Relaxed structures from a DFT study of O on Se's site in free-standing monolayer GaSe

They can include metastable forms and reference structures, such as a clean host or a free molecule. Learned potentials proposed many of the starting structures, and made any amorphous part.

A slab (Ga72OSe71, charge -1, net moment 1 μB), relaxed in r2SCAN+rVV10:
144
Lattice="22.5035 0 0 -11.2517 19.4886 0 0 0 21" pbc="T T F"
Se 0.001 2.166 8.023
Se 3.759 2.155 8.141
Se 18.746 2.154 8.142
Se -1.87 5.425 8.142
Se 1.87 5.426 8.142
Se -9.364 18.405 8.145
Se 9.363 18.404 8.142
Se 7.499 2.168 8.219
Se 11.252 2.168 8.227
Se 15.006 2.168 8.219
Se 5.628 5.414 8.196
Se 9.377 5.414 8.227
Se 13.128 5.414 8.228
Se 16.877 5.414 8.197
Se -3.751 8.658 8.219
Se 0 8.676 8.182
Se 3.752 8.658 8.218
Se 7.502 8.661 8.227
Se 11.253 8.662 8.234
Se 15.003 8.661 8.228
Se -5.628 11.909 8.229
Se -1.878 11.914 8.214
Se 1.878 11.914 8.213
Se 5.629 11.909 8.227
Se 9.378 11.91 8.228
Se 13.127 11.91 8.229
Se -7.504 15.159 8.219
Se -3.748 15.154 8.215
Se 0 15.158 8.219
Se 3.749 15.154 8.214
Se 7.506 15.159 8.219
Se 11.252 15.156 8.197
Se -5.614 18.399 8.184
Se -1.87 18.406 8.214
Se 1.871 18.406 8.214
Se 5.614 18.399 8.183
Ga -0.002 0.042 9.276
Ga 3.749 0.002 9.318
Ga 18.755 0.001 9.317
Ga -1.839 3.228 9.275
Ga 1.842 3.228 9.276
Ga 0 6.495 9.317
Ga 11.252 0 9.379
Ga 5.592 3.242 9.352
Ga 9.37 3.245 9.387
Ga 13.134 3.245 9.387
Ga 16.913 3.242 9.352
Ga -3.727 6.469 9.353
Ga 3.729 6.47 9.351
Ga 7.491 6.49 9.377
Ga 11.252 6.493 9.389
Ga 15.014 6.489 9.378
Ga -5.619 9.74 9.388
Ga -1.869 9.741 9.364
Ga 1.87 9.741 9.364
Ga 5.621 9.74 9.386
Ga 9.374 9.746 9.388
Ga 13.13 9.746 9.389
Ga -7.502 13 9.388
Ga -3.75 12.993 9.38
Ga 0 12.99 9.375
Ga 3.751 12.992 9.378
Ga 7.503 13 9.387
Ga 11.252 13.005 9.378
Ga -5.625 16.247 9.365
Ga -1.877 16.242 9.376
Ga 1.878 16.242 9.375
Ga 5.626 16.247 9.364
Ga -9.388 16.272 9.353
Ga 9.389 16.273 9.352
Ga -3.756 19.485 9.364
Ga 3.756 19.485 9.364
Ga -0.003 0.283 11.713
Ga -1.631 3.106 11.712
Ga 1.628 3.105 11.713
Ga 3.731 0.014 11.752
Ga 7.485 0.002 11.796
Ga 11.252 0.001 11.811
Ga 15.018 0.002 11.795
Ga 18.773 0.01 11.751
Ga 5.54 3.232 11.785
Ga 9.357 3.237 11.82
Ga 13.147 3.237 11.82
Ga 16.965 3.232 11.785
Ga -3.693 6.431 11.786
Ga 3.695 6.43 11.784
Ga 0.001 6.473 11.752
Ga 7.48 6.483 11.809
Ga 11.252 6.491 11.821
Ga 15.025 6.483 11.81
Ga -5.606 9.733 11.82
Ga -1.868 9.729 11.796
Ga 1.87 9.729 11.795
Ga 5.607 9.733 11.819
Ga 9.372 9.747 11.82
Ga 13.132 9.747 11.821
Ga -7.501 13.016 11.821
Ga -3.751 12.992 11.811
Ga 0.001 12.987 11.808
Ga 3.752 12.991 11.81
Ga 7.502 13.015 11.819
Ga 11.252 13.018 11.81
Ga -1.879 16.243 11.808
Ga 1.88 16.243 11.808
Ga -9.404 16.322 11.786
Ga -5.636 16.253 11.796
Ga 5.636 16.253 11.795
Ga 9.406 16.322 11.785
O -0.002 2.166 12.232
Se 3.618 2.168 12.894
Se 7.452 2.166 12.946
Se 15.052 2.166 12.946
Se 18.886 2.165 12.893
Se -1.809 5.297 12.893
Se 1.811 5.299 12.892
Se 5.593 5.394 12.949
Se 16.913 5.394 12.95
Se -3.725 8.619 12.947
Se 0.001 8.631 12.942
Se 3.727 8.619 12.946
Se -7.525 15.2 12.949
Se 7.526 15.2 12.946
Se -5.652 18.421 12.943
Se 5.652 18.421 12.942
Se -9.444 18.521 12.892
Se 9.443 18.519 12.894
Se 11.252 2.164 12.972
Se 9.365 5.41 12.97
Se 13.139 5.41 12.97
Se 7.492 8.653 12.969
Se 11.252 8.662 12.977
Se 15.012 8.653 12.97
Se -5.624 11.91 12.972
Se -1.875 11.899 12.961
Se 1.876 11.898 12.961
Se 5.625 11.91 12.971
Se 9.379 11.921 12.97
Se 13.125 11.922 12.97
Se -3.76 15.164 12.962
Se 0 15.158 12.962
Se 3.761 15.163 12.961
Se 11.252 15.197 12.951
Se -1.885 18.412 12.962
Se 1.885 18.412 12.961

A slab (Ga72OSe71, charge -2), relaxed in r2SCAN+rVV10:
144
Lattice="22.5035 0 0 -11.2517 19.4886 0 0 0 21" pbc="T T F"
Se 18.675 2.127 7.973
Se -1.881 5.522 8.005
Se -0.089 2.166 8.119
Se 14.982 2.172 8.145
Se 13.092 5.413 8.148
Se 16.86 5.424 8.107
Se -3.77 8.72 8.106
Se 14.977 8.675 8.126
Se -5.636 11.945 8.129
Se 7.463 2.162 8.226
Se 11.231 2.167 8.18
Se 1.824 5.355 8.244
Se 9.331 5.401 8.204
Se 3.726 8.611 8.236
Se 7.466 8.635 8.211
Se 0.002 8.677 8.171
Se 11.217 8.655 8.171
Se -1.869 11.939 8.151
Se 1.886 11.91 8.181
Se 5.617 11.885 8.207
Se 9.357 11.898 8.187
Se 13.109 11.917 8.157
Se -7.501 15.181 8.162
Se -3.746 15.183 8.168
Se 0.013 15.169 8.173
Se 3.765 15.156 8.181
Se 7.512 15.151 8.193
Se 11.25 15.162 8.183
Se -9.374 18.432 8.231
Se -5.639 18.43 8.225
Se -1.877 18.418 8.192
Se 1.881 18.409 8.165
Se 5.638 18.397 8.157
Se 9.417 18.406 8.194
Se 3.686 2.17 8.316
Se 5.576 5.373 8.254
Ga 16.918 3.233 9.25
Ga 20.478 3.331 9.197
Ga -3.739 6.522 9.228
Ga 11.259 0.002 9.337
Ga 15.022 0.009 9.307
Ga 18.78 0.043 9.276
Ga 13.121 3.247 9.316
Ga -0.043 6.486 9.339
Ga 11.221 6.484 9.329
Ga 14.991 6.497 9.274
Ga 9.344 9.73 9.346
Ga 13.107 9.745 9.304
Ga -5.644 9.772 9.273
Ga -1.882 9.759 9.295
Ga -7.511 13.016 9.303
Ga -3.754 13.011 9.303
Ga 0.008 13 9.325
Ga 3.751 12.995 9.348
Ga 11.239 13.001 9.331
Ga 1.891 16.25 9.331
Ga -9.376 16.264 9.347
Ga -5.629 16.26 9.344
Ga -1.868 16.25 9.334
Ga 5.641 16.251 9.337
Ga 7.492 0.002 9.382
Ga -0.001 0.081 9.41
Ga 9.348 3.229 9.362
Ga 3.673 6.425 9.414
Ga 7.445 6.464 9.383
Ga 1.861 9.741 9.354
Ga 5.591 9.713 9.376
Ga 7.491 12.989 9.353
Ga 9.387 16.262 9.356
Ga 3.734 0.007 9.465
Ga 1.731 3.186 9.538
Ga 5.581 3.213 9.468
Ga -1.677 3.473 11.601
Ga 15.061 0.022 11.736
Ga 18.865 0.078 11.715
Ga 13.179 3.248 11.745
Ga 17.032 3.247 11.687
Ga 14.996 6.493 11.703
Ga -3.771 6.561 11.66
Ga 13.112 9.74 11.735
Ga -5.646 9.777 11.701
Ga -1.89 9.768 11.727
Ga -7.496 12.995 11.733
Ga -3.749 13.004 11.735
Ga 11.288 0.003 11.768
Ga 0.782 3.113 11.818
Ga 9.384 3.219 11.793
Ga 3.617 6.34 11.848
Ga -0.045 6.519 11.79
Ga 7.433 6.454 11.814
Ga 11.228 6.481 11.76
Ga 1.863 9.744 11.783
Ga 5.578 9.699 11.808
Ga 9.345 9.728 11.777
Ga 0.014 13.001 11.757
Ga 3.76 13.007 11.78
Ga 7.496 12.998 11.785
Ga 11.241 12.995 11.761
Ga -9.333 16.22 11.774
Ga -1.852 16.245 11.765
Ga -5.608 16.25 11.776
Ga 1.908 16.257 11.762
Ga 5.669 16.279 11.767
Ga 9.421 16.296 11.787
Ga -3.736 19.482 11.816
Ga 0.193 0.097 11.867
Ga 3.757 0.069 11.906
Ga 5.547 3.143 11.902
O 0.643 1.578 12.784
Se 18.96 2.251 12.822
Se 16.885 5.429 12.822
Se 11.312 2.168 12.92
Se 15.098 2.196 12.861
Se 9.366 5.402 12.935
Se 13.134 5.42 12.893
Se -1.99 5.552 12.901
Se 3.695 8.601 12.941
Se -3.794 8.716 12.857
Se -0.036 8.715 12.92
Se 11.244 8.655 12.909
Se 14.999 8.661 12.867
Se -5.628 11.916 12.887
Se -1.877 11.929 12.895
Se 1.883 11.927 12.931
Se 5.617 11.898 12.938
Se 9.372 11.898 12.928
Se 13.13 11.9 12.894
Se -7.466 15.113 12.922
Se -3.723 15.147 12.913
Se 11.268 15.14 12.926
Se 0.032 15.165 12.915
Se 3.785 15.184 12.923
Se 7.526 15.175 12.926
Se -1.822 18.396 12.934
Se 1.932 18.424 12.91
Se 5.704 18.465 12.878
Se 9.438 18.464 12.911
Se 7.561 2.143 12.982
Se 3.737 2.152 13.027
Se 1.697 5.293 12.954
Se 5.58 5.378 12.988
Se 7.481 8.644 12.951
Se -9.304 18.284 12.991
Se -5.575 18.366 12.969

A slab (Ga72OSe71, charge -2), relaxed in r2SCAN+rVV10:
144
Lattice="22.5035 0 0 -11.2517 19.4886 0 0 0 21" pbc="T T F"
Se -0.005 2.149 8.03
Se 3.783 2.132 8.024
Se 18.711 2.129 8.002
Se -1.857 5.417 8.147
Se 9.37 11.892 8.141
Se 13.131 11.892 8.14
Se -7.493 15.144 8.125
Se 7.493 15.143 8.124
Se 11.251 15.14 8.113
Se -3.743 15.154 8.147
Se 3.743 15.154 8.147
Se -9.363 18.385 8.06
Se -5.616 18.395 8.122
Se -1.872 18.413 8.147
Se 1.871 18.412 8.145
Se 5.616 18.394 8.122
Se 9.364 18.386 8.063
Se 7.492 2.175 8.164
Se 11.251 2.173 8.171
Se 15.009 2.176 8.164
Se 1.852 5.418 8.155
Se 5.595 5.413 8.172
Se 9.367 5.408 8.17
Se 13.133 5.408 8.167
Se 16.906 5.414 8.172
Se -0.001 8.636 8.215
Se 7.488 8.649 8.162
Se 11.25 8.648 8.16
Se 15.013 8.65 8.159
Se -3.739 8.656 8.183
Se 3.736 8.654 8.184
Se -5.617 11.903 8.151
Se -1.87 11.908 8.167
Se 1.87 11.908 8.166
Se 5.615 11.901 8.154
Se 0 15.162 8.158
Ga 0.001 0.013 9.217
Ga 3.734 0.018 9.248
Ga 18.768 0.026 9.243
Ga 7.488 0.001 9.299
Ga 11.252 0.002 9.314
Ga 15.015 0.001 9.298
Ga 1.876 3.191 9.307
Ga 5.554 3.218 9.298
Ga 9.361 3.239 9.329
Ga 13.14 3.24 9.328
Ga 16.953 3.215 9.292
Ga 20.607 3.19 9.311
Ga -3.698 6.47 9.348
Ga 7.471 6.477 9.323
Ga 11.251 6.481 9.322
Ga 15.028 6.478 9.32
Ga -5.612 9.737 9.323
Ga -1.865 9.738 9.343
Ga 1.863 9.739 9.343
Ga 5.609 9.735 9.325
Ga 9.367 9.731 9.309
Ga 13.135 9.731 9.308
Ga -7.497 12.991 9.296
Ga -3.746 12.993 9.313
Ga 0 12.995 9.322
Ga 3.745 12.994 9.314
Ga 7.496 12.991 9.297
Ga 11.251 12.988 9.285
Ga -5.629 16.245 9.289
Ga 5.628 16.245 9.289
Ga -9.378 16.259 9.259
Ga -1.878 16.25 9.308
Ga 1.878 16.251 9.308
Ga 9.376 16.258 9.26
Ga -0.006 6.428 9.397
Ga 3.697 6.469 9.351
Ga 7.469 0.014 11.729
Ga 11.253 0.01 11.746
Ga 15.037 0.015 11.728
Ga 0.008 0.066 11.66
Ga 3.683 0.064 11.692
Ga 18.826 0.075 11.687
Ga -1.279 3.242 11.697
Ga 1.294 3.23 11.692
Ga 5.435 3.22 11.735
Ga 17.077 3.221 11.73
Ga 15.036 6.474 11.75
Ga 9.366 9.733 11.741
Ga 13.136 9.733 11.74
Ga -7.5 13.007 11.726
Ga -3.755 13.014 11.745
Ga 3.754 13.016 11.746
Ga 7.5 13.008 11.728
Ga 11.251 12.994 11.715
Ga -9.385 16.274 11.691
Ga -5.647 16.27 11.719
Ga -1.883 16.265 11.74
Ga 1.884 16.266 11.74
Ga 5.649 16.272 11.719
Ga 9.386 16.276 11.691
Ga 9.336 3.239 11.759
Ga 13.169 3.241 11.758
Ga -3.678 6.479 11.785
Ga -0.008 6.472 11.843
Ga 3.676 6.474 11.788
Ga 7.463 6.472 11.752
Ga 11.251 6.478 11.754
Ga -5.612 9.755 11.753
Ga -1.872 9.76 11.774
Ga 1.87 9.762 11.774
Ga 5.609 9.752 11.756
Ga 0 13.013 11.755
O 0.013 1.797 12.292
Se 3.508 2.195 12.827
Se 19.003 2.202 12.83
Se 11.252 15.161 12.848
Se -9.399 18.408 12.847
Se 9.404 18.415 12.84
Se 7.416 2.176 12.871
Se 11.253 2.172 12.902
Se 15.092 2.179 12.865
Se 5.592 5.391 12.897
Se 9.363 5.411 12.909
Se 13.139 5.412 12.91
Se 16.909 5.393 12.89
Se -3.757 8.688 12.917
Se 0 8.714 12.936
Se 3.752 8.684 12.919
Se 7.492 8.654 12.901
Se 11.251 8.656 12.896
Se 15.01 8.655 12.899
Se -5.635 11.933 12.899
Se -1.882 11.948 12.914
Se 1.882 11.949 12.915
Se 5.633 11.931 12.899
Se 9.376 11.91 12.88
Se 13.127 11.91 12.879
Se -7.518 15.172 12.867
Se -3.767 15.189 12.888
Se 0.001 15.19 12.896
Se 3.768 15.191 12.889
Se 7.519 15.174 12.868
Se -5.673 18.436 12.856
Se -1.89 18.429 12.894
Se 1.893 18.429 12.894
Se 5.679 18.441 12.852
Se -1.88 5.444 12.998
Se 1.868 5.425 12.984

A slab (Ga72OSe71, charge -2), relaxed in HSE06:
144
Lattice="22.6561 0 0 -11.328 19.6207 0 0 0 21" pbc="T T F"
Se 0 2.18 8.032
Se 3.787 2.164 8.121
Se 18.87 2.163 8.121
Se -1.878 5.468 8.12
Se 1.879 5.468 8.121
Se -9.419 18.531 8.122
Se 9.42 18.53 8.12
Se 7.549 2.183 8.203
Se 11.328 2.181 8.207
Se 15.108 2.183 8.202
Se 5.665 5.45 8.177
Se 9.439 5.45 8.208
Se 13.218 5.45 8.207
Se 16.993 5.45 8.178
Se -3.776 8.716 8.202
Se 0.001 8.736 8.165
Se 3.777 8.717 8.201
Se 7.552 8.719 8.208
Se 11.329 8.721 8.21
Se 15.106 8.719 8.208
Se -5.664 11.99 8.208
Se -1.891 11.996 8.194
Se 1.891 11.996 8.194
Se 5.665 11.99 8.207
Se 9.442 11.992 8.207
Se 13.216 11.992 8.208
Se -7.555 15.263 8.203
Se -3.773 15.256 8.195
Se 0 15.261 8.198
Se 3.774 15.256 8.194
Se 7.556 15.263 8.202
Se 11.329 15.261 8.177
Se -5.651 18.524 8.167
Se -1.882 18.531 8.195
Se 1.883 18.531 8.194
Se 5.651 18.523 8.165
Ga -0.001 0.032 9.272
Ga 3.773 0.003 9.292
Ga 18.883 0.001 9.291
Ga -1.859 3.254 9.272
Ga 1.862 3.255 9.274
Ga 5.624 3.261 9.33
Ga 17.034 3.261 9.329
Ga -3.746 6.509 9.33
Ga 0.001 6.537 9.291
Ga 3.749 6.51 9.329
Ga 7.538 6.532 9.348
Ga 15.119 6.532 9.348
Ga -1.881 9.808 9.339
Ga 1.882 9.807 9.338
Ga 0 13.078 9.349
Ga 11.329 13.098 9.348
Ga -9.452 16.391 9.33
Ga -5.663 16.358 9.34
Ga -1.89 16.352 9.35
Ga 1.89 16.352 9.349
Ga 5.664 16.359 9.338
Ga 9.453 16.391 9.329
Ga -3.782 19.617 9.34
Ga 3.782 19.616 9.338
Ga 11.328 -0.001 9.352
Ga 9.433 3.266 9.363
Ga 13.224 3.266 9.362
Ga 11.329 6.537 9.359
Ga -5.656 9.806 9.363
Ga 5.657 9.806 9.363
Ga 9.438 9.812 9.359
Ga 13.22 9.812 9.359
Ga -7.551 13.09 9.363
Ga -3.775 13.081 9.352
Ga 3.776 13.081 9.351
Ga 7.553 13.089 9.362
Ga -0.003 0.297 11.741
Ga -1.633 3.12 11.74
Ga 1.627 3.12 11.744
Ga 3.751 0.017 11.755
Ga 7.537 0.005 11.798
Ga 11.328 0.003 11.81
Ga 15.12 0.004 11.796
Ga 18.905 0.014 11.753
Ga 5.579 3.247 11.79
Ga 17.078 3.247 11.789
Ga 9.423 3.254 11.823
Ga 13.234 3.255 11.822
Ga -3.711 6.478 11.791
Ga 0.001 6.511 11.754
Ga 3.715 6.479 11.789
Ga 7.528 6.526 11.806
Ga 11.329 6.536 11.817
Ga 15.129 6.526 11.806
Ga -5.641 9.803 11.822
Ga -1.883 9.795 11.797
Ga 1.885 9.795 11.796
Ga 5.642 9.803 11.822
Ga 9.437 9.813 11.817
Ga 13.22 9.813 11.818
Ga -7.546 13.104 11.823
Ga -3.778 13.08 11.81
Ga 0 13.076 11.808
Ga 3.779 13.079 11.809
Ga 7.548 13.104 11.822
Ga 11.329 13.109 11.806
Ga -9.462 16.437 11.791
Ga -5.675 16.362 11.798
Ga -1.892 16.353 11.809
Ga 1.892 16.353 11.808
Ga 5.676 16.363 11.796
Ga 9.462 16.436 11.789
O -0.004 2.18 12.249
Se 3.655 2.18 12.897
Se 7.511 2.178 12.943
Se 15.146 2.178 12.941
Se 19.003 2.178 12.895
Se -1.823 5.344 12.896
Se 1.828 5.347 12.894
Se 5.631 5.431 12.938
Se 17.027 5.43 12.938
Se -3.752 8.685 12.942
Se 0.001 8.692 12.933
Se 3.755 8.686 12.943
Se -7.571 15.298 12.943
Se 7.571 15.297 12.941
Se 11.328 15.3 12.938
Se -5.69 18.546 12.934
Se 5.69 18.545 12.934
Se -9.501 18.639 12.895
Se 9.499 18.637 12.896
Se 11.329 2.175 12.968
Se 9.43 5.447 12.958
Se 13.228 5.447 12.958
Se 7.544 8.713 12.958
Se 11.329 8.721 12.967
Se 15.114 8.712 12.958
Se -5.659 11.993 12.968
Se -1.887 11.982 12.953
Se 1.889 11.981 12.952
Se 5.66 11.993 12.968
Se 9.443 12.002 12.958
Se 13.214 12.002 12.958
Se -3.784 15.265 12.954
Se 0.001 15.261 12.953
Se 3.785 15.265 12.952
Se -1.895 18.536 12.953
Se 1.897 18.536 12.953

A slab (Ga72OSe71, charge -1, net moment 1 μB), relaxed in HSE06:
144
Lattice="22.6561 0 0 -11.328 19.6207 0 0 0 21" pbc="T T F"
Se 0 2.182 8.016
Se 3.785 2.168 8.139
Se 18.872 2.168 8.139
Se -1.884 5.463 8.142
Se 1.884 5.462 8.143
Se -9.427 18.529 8.143
Se 9.427 18.528 8.142
Se 7.549 2.182 8.217
Se 11.328 2.182 8.223
Se 15.108 2.183 8.218
Se 5.664 5.449 8.198
Se 9.44 5.45 8.225
Se 13.217 5.45 8.225
Se 16.992 5.449 8.199
Se -3.777 8.716 8.216
Se 0 8.733 8.184
Se 3.777 8.716 8.216
Se 7.552 8.718 8.225
Se 11.328 8.719 8.229
Se 15.105 8.718 8.225
Se -5.666 11.988 8.223
Se -1.89 11.993 8.209
Se 1.89 11.993 8.209
Se 5.666 11.988 8.224
Se 9.44 11.989 8.224
Se 13.216 11.989 8.224
Se -7.556 15.261 8.213
Se -3.774 15.256 8.209
Se 0 15.26 8.213
Se 3.774 15.256 8.209
Se 7.556 15.261 8.214
Se 11.328 15.259 8.196
Se -5.651 18.523 8.18
Se -1.883 18.53 8.208
Se 1.884 18.53 8.208
Se 5.652 18.523 8.181
Ga 0 0.045 9.264
Ga 3.775 0 9.308
Ga 18.882 0.001 9.309
Ga -1.853 3.249 9.265
Ga 1.853 3.248 9.264
Ga 5.629 3.261 9.344
Ga 17.028 3.261 9.345
Ga -3.754 6.516 9.346
Ga 0 6.535 9.311
Ga 3.754 6.515 9.346
Ga -9.45 16.381 9.343
Ga 9.451 16.381 9.343
Ga 9.434 3.266 9.377
Ga 13.222 3.266 9.377
Ga 7.541 6.532 9.368
Ga 11.328 6.536 9.378
Ga 15.115 6.532 9.368
Ga -5.658 9.806 9.377
Ga -1.882 9.807 9.355
Ga 1.883 9.808 9.355
Ga 5.658 9.806 9.377
Ga 9.438 9.81 9.378
Ga 13.219 9.81 9.378
Ga -7.552 13.088 9.376
Ga -3.775 13.08 9.367
Ga 0 13.078 9.363
Ga 3.775 13.08 9.367
Ga 7.553 13.088 9.376
Ga 11.328 13.092 9.367
Ga -5.663 16.356 9.353
Ga -1.889 16.351 9.363
Ga 1.89 16.352 9.363
Ga 5.664 16.356 9.353
Ga -3.781 19.615 9.353
Ga 0 19.619 9.367
Ga 3.781 19.615 9.354
Ga 0 0.29 11.727
Ga -1.638 3.126 11.728
Ga 1.641 3.125 11.726
Ga 3.756 0.011 11.768
Ga 7.537 0.001 11.81
Ga 11.328 0 11.823
Ga 15.12 0.001 11.81
Ga 18.901 0.011 11.768
Ga 5.578 3.253 11.802
Ga 9.421 3.259 11.834
Ga 13.236 3.259 11.834
Ga 17.08 3.253 11.803
Ga -3.719 6.476 11.804
Ga 0 6.513 11.77
Ga 3.72 6.476 11.804
Ga 7.53 6.527 11.825
Ga 11.328 6.535 11.835
Ga 15.126 6.527 11.825
Ga -5.645 9.798 11.834
Ga -1.882 9.795 11.812
Ga 1.882 9.796 11.812
Ga 5.646 9.798 11.834
Ga 9.436 9.812 11.835
Ga 13.221 9.812 11.835
Ga -7.553 13.103 11.833
Ga -3.776 13.079 11.823
Ga 0 13.075 11.821
Ga 3.777 13.079 11.823
Ga 7.553 13.102 11.833
Ga 11.328 13.105 11.824
Ga -9.468 16.43 11.801
Ga -5.674 16.362 11.809
Ga -1.892 16.353 11.82
Ga 1.892 16.353 11.82
Ga 5.675 16.363 11.81
Ga 9.469 16.43 11.801
O 0.001 2.181 12.223
Se 3.643 2.178 12.904
Se 19.015 2.178 12.905
Se -1.823 5.335 12.905
Se 1.823 5.334 12.903
Se -5.69 18.545 12.95
Se -9.506 18.644 12.9
Se 9.507 18.644 12.901
Se 7.504 2.179 12.954
Se 11.328 2.177 12.978
Se 15.153 2.179 12.954
Se 5.63 5.43 12.959
Se 9.429 5.446 12.978
Se 13.227 5.446 12.979
Se 17.026 5.43 12.96
Se -3.752 8.68 12.957
Se 0 8.689 12.95
Se 3.752 8.68 12.957
Se 7.543 8.712 12.978
Se 11.328 8.72 12.984
Se 15.114 8.712 12.978
Se -5.662 11.992 12.978
Se -1.887 11.98 12.969
Se 1.888 11.98 12.969
Se 5.663 11.991 12.977
Se 9.443 12.002 12.977
Se 13.214 12.002 12.977
Se -7.575 15.302 12.955
Se -3.785 15.266 12.966
Se 0 15.26 12.967
Se 3.785 15.266 12.967
Se 7.576 15.302 12.955
Se 11.328 15.298 12.958
Se -1.897 18.535 12.968
Se 1.897 18.535 12.968
Se 5.691 18.545 12.95

A slab (Ga72OSe71, charge -2), relaxed in HSE06:
144
Lattice="22.6561 0 0 -11.328 19.6207 0 0 0 21" pbc="T T F"
Se 18.8 2.144 7.953
Se -1.898 5.561 7.977
Se -0.094 2.173 8.094
Se 15.082 2.185 8.12
Se 13.179 5.45 8.123
Se 16.97 5.462 8.08
Se 0 8.738 8.145
Se 11.291 8.714 8.147
Se 15.076 8.735 8.1
Se -3.797 8.781 8.079
Se -5.674 12.027 8.103
Se -1.881 12.021 8.125
Se 13.197 11.999 8.132
Se -7.549 15.283 8.138
Se -3.77 15.286 8.143
Se 0.015 15.272 8.149
Se 1.895 18.533 8.143
Se 5.677 18.523 8.136
Se 7.513 2.176 8.204
Se 11.308 2.181 8.154
Se 1.833 5.392 8.216
Se 5.61 5.406 8.236
Se 9.392 5.438 8.18
Se 3.751 8.669 8.213
Se 7.515 8.693 8.188
Se 1.899 11.992 8.157
Se 5.655 11.966 8.184
Se 9.42 11.979 8.164
Se 3.791 15.259 8.159
Se 7.562 15.254 8.17
Se 11.326 15.265 8.16
Se -1.889 18.542 8.169
Se 9.48 18.531 8.172
Se -9.431 18.555 8.209
Se -5.678 18.556 8.205
Se 3.706 2.187 8.299
Ga 18.908 0.044 9.25
Ga 17.028 3.258 9.219
Ga 20.619 3.354 9.164
Ga 15.09 6.543 9.242
Ga -3.768 6.568 9.193
Ga 16.973 9.84 9.241
Ga 11.335 0.002 9.306
Ga 15.123 0.008 9.278
Ga 9.412 3.251 9.331
Ga 13.209 3.269 9.285
Ga -0.046 6.53 9.306
Ga 11.295 6.528 9.297
Ga -1.896 9.827 9.263
Ga 1.872 9.807 9.322
Ga 5.627 9.778 9.346
Ga 9.406 9.796 9.315
Ga 13.194 9.813 9.273
Ga -7.561 13.103 9.271
Ga -3.779 13.099 9.272
Ga 0.009 13.088 9.295
Ga 3.776 13.083 9.319
Ga 7.541 13.078 9.324
Ga 11.315 13.089 9.3
Ga -9.437 16.372 9.317
Ga -5.666 16.37 9.314
Ga -1.88 16.36 9.304
Ga 1.904 16.36 9.301
Ga 5.68 16.362 9.308
Ga 9.45 16.372 9.328
Ga 3.76 0.01 9.444
Ga 7.544 0.002 9.354
Ga 0.003 0.075 9.382
Ga 5.616 3.231 9.443
Ga 3.693 6.467 9.385
Ga 7.493 6.507 9.353
Ga 1.734 3.21 9.509
Ga -1.704 3.514 11.596
Ga 15.163 0.022 11.733
Ga 18.994 0.081 11.714
Ga 13.266 3.269 11.738
Ga 17.139 3.272 11.681
Ga 15.094 6.539 11.696
Ga -3.803 6.611 11.651
Ga -5.686 9.845 11.694
Ga -1.903 9.834 11.719
Ga 13.199 9.807 11.728
Ga -7.547 13.082 11.725
Ga -3.772 13.091 11.728
Ga 11.366 0.002 11.763
Ga 0.767 3.131 11.812
Ga 9.451 3.241 11.786
Ga 3.637 6.386 11.843
Ga 7.482 6.497 11.808
Ga 11.302 6.526 11.753
Ga -0.048 6.559 11.783
Ga 1.876 9.809 11.777
Ga 5.615 9.765 11.803
Ga 9.407 9.794 11.771
Ga 0.015 13.088 11.751
Ga 3.785 13.094 11.775
Ga 7.546 13.087 11.78
Ga 11.317 13.084 11.755
Ga -9.394 16.328 11.769
Ga -5.642 16.356 11.77
Ga -1.862 16.353 11.76
Ga 1.922 16.366 11.758
Ga 5.707 16.389 11.763
Ga 9.482 16.407 11.783
Ga -3.757 19.612 11.814
Ga 0.207 0.09 11.865
Ga 3.791 0.065 11.911
Ga 5.592 3.16 11.903
O 0.661 1.583 12.752
Se 15.197 2.212 12.849
Se 19.078 2.272 12.808
Se 16.995 5.47 12.809
Se -3.822 8.779 12.843
Se 11.39 2.182 12.908
Se 1.706 5.331 12.94
Se 9.43 5.438 12.921
Se 13.221 5.457 12.879
Se -2.013 5.602 12.892
Se 3.72 8.662 12.93
Se 7.531 8.702 12.939
Se 11.319 8.714 12.896
Se 15.098 8.722 12.852
Se -0.037 8.772 12.903
Se -5.667 11.998 12.873
Se -1.889 12.009 12.882
Se 1.894 12.007 12.918
Se 5.655 11.979 12.926
Se 9.435 11.979 12.915
Se 13.218 11.982 12.88
Se -7.514 15.213 12.909
Se -3.744 15.246 12.901
Se 11.344 15.243 12.912
Se 0.033 15.267 12.904
Se 3.81 15.286 12.912
Se 7.576 15.277 12.916
Se -1.83 18.518 12.923
Se 1.946 18.548 12.899
Se 5.742 18.59 12.868
Se 9.503 18.588 12.9
Se 3.796 2.149 13.047
Se 7.622 2.156 12.972
Se 5.617 5.415 12.974
Se -9.358 18.4 12.985
Se -5.604 18.482 12.959
